Relaxed structures: I4/mmm NbPd3(112) on P63/mmc Mg(10-11)

4 cells of NbPd3(112) on 6 of Mg(10-11), with [11-1] along [1-543]; the film is strained by +3.7% and +0.3% in the plane and −1.2% along its normal. The learned potential PET-MAD placed the film on the substrate, for up to three pairs of terminations. DFT then relaxed up to 6 Å on each side of the interface, with the rest of the substrate held and the rest of the film rigid, and the same atoms of each slab alone.

The interface (60 Mg, 24 Nb and 72 Pd atoms), relaxed in r2SCAN+rVV10:
156
Lattice="-7.8544 5.9012 0 -3.1418 -11.8023 0 0 0 38.4" pbc="T T F"
Mg -3.138 -10.304 7.543
Mg -7.851 -4.403 7.543
Mg -4.709 -4.403 7.543
Mg -1.567 -4.403 7.543
Mg -6.28 1.499 7.543
Mg -3.138 1.499 7.543
Mg -6.28 -7.115 7.889
Mg -3.138 -7.115 7.889
Mg -7.851 -1.214 7.889
Mg -4.709 -1.214 7.889
Mg -1.567 -1.214 7.889
Mg -6.28 4.687 7.889
Mg -4.709 -8.97 9.926
Mg -9.421 -3.069 9.926
Mg -6.28 -3.069 9.926
Mg -3.138 -3.069 9.926
Mg -7.851 2.832 9.926
Mg -4.709 2.832 9.926
Mg -3.141 -11.716 10.347
Mg -7.853 -5.814 10.347
Mg -4.712 -5.814 10.347
Mg -1.57 -5.814 10.347
Mg -6.282 0.087 10.347
Mg -3.141 0.087 10.347
Mg -6.284 -7.667 12.354
Mg -3.142 -7.667 12.354
Mg -7.854 -1.765 12.354
Mg -4.713 -1.765 12.354
Mg -1.571 -1.765 12.354
Mg -6.284 4.136 12.354
Mg -4.713 -10.408 12.756
Mg -9.425 -4.507 12.756
Mg -6.284 -4.507 12.756
Mg -3.142 -4.507 12.756
Mg -7.854 1.394 12.756
Mg -4.713 1.394 12.756
Mg -7.865 -6.3 14.792
Mg -4.709 -6.333 14.825
Mg -9.39 -0.439 14.799
Mg -6.252 -0.471 14.861
Mg -3.137 -0.423 14.851
Mg -7.862 5.468 14.859
Mg -3.195 -9.085 15.144
Mg -1.631 -3.227 15.133
Mg -6.371 2.662 15.116
Mg -6.363 -9.036 15.224
Mg -4.745 -3.268 15.218
Mg -7.885 -3.246 15.166
Mg -2.924 -5.048 17.315
Mg -8.321 -7.676 17.439
Mg -9.553 -4.942 17.39
Mg -7.689 0.863 17.416
Mg -4.679 0.986 17.415
Mg -1.662 1.031 17.366
Mg -6.398 -5.114 17.489
Mg -6.345 -2.024 17.541
Mg -9.458 -1.91 17.51
Mg -8.239 3.991 17.536
Mg -4.737 -7.69 17.581
Mg -3.36 -1.81 17.594
Pd -2.784 -6.752 19.637
Pd -8.386 -6.076 19.617
Pd -3.103 0.558 19.62
Pd -4.455 -9.126 19.701
Pd -5.598 -6.395 19.71
Pd -6.665 -3.76 19.721
Pd -9.485 -3.452 19.698
Pd -4.887 -1.627 19.749
Pd -6.064 0.898 19.673
Pd -8.902 1.32 19.674
Pd -6.907 3.517 19.678
Pd -1.984 -1.998 19.758
Nb -3.354 -11.642 19.871
Nb -7.211 -8.721 19.887
Nb -3.94 -4.149 19.885
Nb -7.814 -1.19 19.929
Nb -2.91 -8.447 21.894
Pd -8.6 -7.696 21.934
Nb -6.854 -5.497 21.913
Nb -3.294 -1.075 21.936
Pd -4.412 1.476 21.944
Nb -7.256 1.876 21.888
Pd -5.743 -8.081 21.971
Pd -4.018 -5.863 21.966
Pd -9.679 -5.126 21.952
Pd -2.282 -3.642 21.972
Pd -5.138 -3.255 22.017
Pd -7.95 -2.91 21.991
Pd -0.421 -1.464 21.981
Pd -6.187 -0.689 21.991
Pd -9.088 -0.301 21.984
Pd -1.591 1.118 21.954
Pd -3.128 -10.098 24.178
Pd -4.212 -7.518 24.199
Pd -7.053 -7.149 24.188
Nb -2.47 -5.291 24.24
Pd -5.319 -4.939 24.194
Pd -8.144 -4.572 24.203
Pd -3.525 -2.712 24.206
Nb -6.395 -2.339 24.243
Pd -9.248 -1.981 24.193
Pd -1.768 -0.513 24.186
Pd -4.606 -0.138 24.204
Pd -7.459 0.24 24.198
Nb -2.843 2.075 24.223
Pd -5.705 2.444 24.169
Pd -8.54 2.803 24.198
Nb -6.761 5.026 24.227
Pd -4.428 -9.17 26.418
Pd -2.648 -6.956 26.417
Nb -5.502 -6.588 26.416
Pd -8.355 -6.22 26.418
Pd -3.735 -4.377 26.417
Pd -6.576 -4.006 26.417
Nb -9.429 -3.637 26.416
Nb -1.967 -2.162 26.416
Pd -4.821 -1.794 26.418
Pd -7.662 -1.426 26.417
Pd -0.2 0.049 26.417
Pd -3.041 0.42 26.417
Nb -5.895 0.789 26.416
Pd -8.748 1.157 26.418
Pd -4.127 2.999 26.417
Pd -6.968 3.371 26.417
Pd -2.85 -8.623 28.645
Pd -5.706 -8.234 28.641
Pd -3.951 -6.024 28.633
Pd -6.777 -5.673 28.645
Pd -9.634 -5.284 28.641
Pd -2.172 -3.808 28.641
Pd -7.878 -3.074 28.633
Pd -3.242 -1.247 28.645
Pd -6.099 -0.858 28.641
Pd -4.344 1.352 28.633
Pd -7.17 1.704 28.645
Pd -8.271 4.303 28.633
Nb -5.054 -3.443 28.74
Nb -8.981 -0.492 28.74
Nb -1.519 0.983 28.74
Nb -5.447 3.934 28.74
Nb -4.117 -7.69 30.695
Nb -8.045 -4.74 30.695
Nb -4.51 -0.314 30.695
Nb -8.437 2.637 30.695
Pd -3.135 -10.226 30.863
Pd -7.062 -7.276 30.863
Pd -2.382 -5.466 30.91
Pd -5.265 -5.082 30.869
Pd -3.528 -2.85 30.863
Pd -6.31 -2.516 30.91
Pd -9.193 -2.131 30.869
Pd -1.731 -0.656 30.869
Pd -7.455 0.101 30.863
Pd -2.775 1.91 30.91
Pd -5.658 2.295 30.869
Pd -6.702 4.861 30.91

The strained slab of I4/mmm NbPd3(112) alone (24 Nb and 72 Pd atoms), relaxed in r2SCAN+rVV10:
96
Lattice="-7.8544 5.9012 0 -3.1418 -11.8023 0 0 0 25.6" pbc="T T F"
Pd -4.41 -9.035 7.245
Pd -2.698 -6.832 7.238
Pd -5.583 -6.429 7.178
Pd -8.337 -6.085 7.245
Pd -6.625 -3.88 7.238
Pd -9.511 -3.48 7.178
Pd -2.049 -2.004 7.178
Pd -4.803 -1.659 7.245
Pd -3.091 0.545 7.238
Pd -5.977 0.946 7.178
Pd -8.73 1.292 7.245
Pd -7.018 3.496 7.238
Nb -3.809 -4.23 7.41
Nb -7.736 -1.28 7.41
Nb -0.274 0.195 7.41
Nb -4.201 3.146 7.41
Nb -2.889 -8.473 9.367
Nb -6.817 -5.522 9.367
Nb -3.282 -1.096 9.367
Nb -7.21 1.854 9.367
Pd -5.782 -8.086 9.464
Pd -4.007 -5.887 9.473
Pd -9.709 -5.136 9.464
Pd -2.247 -3.66 9.464
Pd -5.086 -3.291 9.466
Pd -7.934 -2.936 9.472
Pd -0.472 -1.461 9.473
Pd -6.175 -0.71 9.464
Pd -9.013 -0.34 9.465
Pd -1.551 1.135 9.465
Pd -4.4 1.49 9.472
Pd -5.478 4.086 9.465
Pd -3.112 -10.107 11.693
Pd -4.205 -7.542 11.692
Pd -7.039 -7.157 11.693
Nb -2.446 -5.315 11.721
Pd -5.302 -4.953 11.685
Pd -8.132 -4.591 11.692
Pd -3.505 -2.731 11.693
Nb -6.373 -2.365 11.721
Pd -9.229 -2.003 11.685
Pd -1.767 -0.527 11.685
Pd -4.598 -0.165 11.692
Pd -7.432 0.22 11.694
Nb -2.839 2.061 11.721
Pd -5.695 2.423 11.685
Pd -8.525 2.785 11.692
Nb -6.766 5.012 11.72
Pd -4.41 -9.193 13.911
Pd -2.631 -6.979 13.91
Nb -5.484 -6.61 13.909
Pd -8.337 -6.243 13.911
Pd -3.717 -4.4 13.909
Pd -6.558 -4.028 13.91
Nb -9.411 -3.66 13.909
Nb -1.95 -2.184 13.909
Pd -4.803 -1.817 13.911
Pd -7.644 -1.449 13.909
Pd -0.182 0.026 13.909
Pd -3.023 0.398 13.91
Nb -5.877 0.766 13.909
Pd -8.73 1.134 13.911
Pd -4.11 2.977 13.909
Pd -6.95 3.348 13.91
Pd -2.832 -8.646 16.138
Pd -5.689 -8.257 16.134
Pd -3.933 -6.047 16.126
Pd -6.759 -5.696 16.138
Pd -9.616 -5.306 16.134
Pd -2.154 -3.831 16.134
Pd -7.86 -3.097 16.126
Pd -3.225 -1.27 16.138
Pd -6.081 -0.881 16.134
Pd -4.326 1.329 16.126
Pd -7.152 1.681 16.138
Pd -8.253 4.28 16.126
Nb -5.036 -3.466 16.233
Nb -8.963 -0.515 16.233
Nb -1.502 0.96 16.233
Nb -5.429 3.911 16.233
Nb -4.1 -7.713 18.188
Nb -8.027 -4.763 18.188
Nb -4.492 -0.337 18.188
Nb -8.419 2.614 18.188
Pd -3.117 -10.249 18.356
Pd -7.045 -7.298 18.356
Pd -2.365 -5.489 18.403
Pd -5.247 -5.105 18.361
Pd -3.51 -2.873 18.356
Pd -6.292 -2.538 18.403
Pd -9.175 -2.154 18.361
Pd -1.713 -0.679 18.361
Pd -7.437 0.078 18.356
Pd -2.757 1.888 18.403
Pd -5.64 2.272 18.361
Pd -6.685 4.838 18.403
